Relaxed surfaces of Mg2HgSe3 (Cmc21)

Miller indices refer to the conventional cell with roughly a = 12.8 Å, b = 7.4 Å, c = 6.9 Å. A slab's termination, or an adsorbate's site, needn't be the most stable one. Unless it was free, the lattice is the bulk crystal's, which may come from another functional.

A (110) slab (4 Hg, 8 Mg and 12 Se atoms), relaxed in r2SCAN+rVV10:
24
Lattice="6.9311 0 0 0 7.3413 0 0 0 24.9388" pbc="T T F"
Se 0.912 6.969 7.016
Se 4.218 4.137 7.063
Hg 6.601 4.829 7.655
Mg 3.228 6.343 7.698
Mg 0.086 0.699 9.174
Mg 3.526 3.015 9.237
Se 4.43 0.604 9.253
Se 0.946 3.105 9.341
Se 0.865 6.716 11.273
Se 4.435 4.176 11.364
Mg 0.078 4.265 11.448
Hg 3.549 6.702 11.49
Hg 0.084 0.639 13.449
Mg 3.544 3.076 13.49
Se 0.97 3.166 13.575
Se 4.331 0.626 13.665
Se 4.412 4.237 15.598
Mg 0.06 4.327 15.702
Se 0.964 6.737 15.686
Mg 3.552 6.642 15.764
Mg 6.693 0.999 17.24
Hg 3.135 2.512 17.284
Se 4.377 0.372 17.923
Se 0.753 3.204 17.876

A (100) slab (4 Hg, 8 Mg and 12 Se atoms), relaxed in r2SCAN+rVV10 with the first 8 atoms held:
24
Lattice="6.9311 0 0 0 7.3445 0 0 0 24.8934" pbc="T T F"
Se 0.784 2.388 11.377
Hg 3.452 2.41 11.377
Hg 6.918 4.935 11.377
Se 4.25 4.956 11.377
Mg 0.001 1.223 13.517
Mg 3.467 6.121 13.517
Se 4.368 1.174 13.563
Se 0.902 6.17 13.563
Se 0.849 2.367 7.065
Se 4.314 4.977 7.065
Mg 3.224 2.819 7.632
Mg 6.69 4.526 7.632
Mg 0.058 1.227 9.177
Se 4.397 1.192 9.191
Mg 3.523 6.117 9.177
Se 0.932 6.152 9.191
Se 0.892 2.445 15.575
Mg 3.477 2.485 15.615
Mg 0.012 4.859 15.615
Se 4.358 4.9 15.575
Hg 6.556 0.733 17.242
Hg 3.091 6.612 17.242
Se 4.194 1.483 17.87
Se 0.728 5.861 17.87

A (010) slab (6 Hg, 12 Mg and 18 Se atoms), relaxed in r2SCAN+rVV10:
36
Lattice="6.9311 0 0 0 12.7137 0 0 0 22.9886" pbc="T T F"
Se 4.328 2.272 6.924
Se 4.328 10.441 6.924
Se 4.142 6.357 7.022
Mg 6.626 2.125 7.82
Mg 6.626 10.589 7.82
Hg 6.49 6.357 7.907
Hg 3.734 0 8.019
Mg 3.545 4.25 8.332
Mg 3.545 8.464 8.332
Se 0.923 0 8.393
Se 0.951 4.2 8.569
Se 0.951 8.513 8.569
Se 4.33 0 10.767
Se 4.47 4.187 10.764
Se 4.47 8.527 10.764
Hg 0.055 0 10.974
Mg 0.113 4.245 11.016
Mg 0.113 8.468 11.016
Mg 3.579 2.112 11.972
Hg 3.521 6.357 12.014
Mg 3.579 10.602 11.972
Se 1.005 2.17 12.225
Se 0.864 6.357 12.222
Se 1.005 10.544 12.225
Se 4.416 2.157 14.419
Se 4.416 10.557 14.419
Se 4.388 6.357 14.596
Mg 0.08 2.107 14.656
Mg 0.08 10.607 14.656
Hg 0.268 6.357 14.97
Hg 3.025 0 15.081
Mg 3.161 4.232 15.168
Mg 3.161 8.482 15.168
Se 0.677 0 15.966
Se 0.862 4.085 16.064
Se 0.862 8.629 16.064

A (310) slab (6 Hg, 12 Mg and 18 Se atoms), relaxed in r2SCAN+rVV10:
36
Lattice="6.9311 0 0 0 12.7192 0 0 0 22.9524" pbc="T T F"
Se 0.707 5.209 6.892
Se 0.858 9.652 6.906
Se 0.844 1.078 7.054
Mg 3.17 1.05 7.824
Hg 3.043 5.31 7.833
Mg 3.155 9.535 7.796
Hg 0.21 7.463 8.141
Mg 0.092 11.692 8.239
Mg 0.088 3.147 8.296
Se 4.417 11.644 8.4
Se 4.423 3.131 8.532
Se 4.374 7.449 8.534
Se 1.001 3.27 10.737
Se 0.88 11.597 10.731
Se 0.992 7.423 10.806
Mg 3.576 3.221 10.969
Mg 3.559 7.384 10.986
Hg 3.559 11.626 11.004
Hg 0.093 1.093 11.949
Mg 0.094 5.335 11.967
Mg 0.111 9.499 11.984
Se 4.458 5.296 12.146
Se 4.346 1.123 12.222
Se 4.467 9.449 12.215
Se 0.909 5.27 14.418
Se 0.957 9.588 14.421
Se 0.952 1.075 14.553
Mg 3.557 1.027 14.714
Mg 3.553 9.573 14.656
Hg 3.675 5.256 14.812
Hg 6.509 7.409 15.12
Mg 6.635 11.669 15.128
Mg 6.621 3.185 15.157
Se 4.309 11.642 15.899
Se 4.324 3.067 16.046
Se 4.173 7.51 16.061
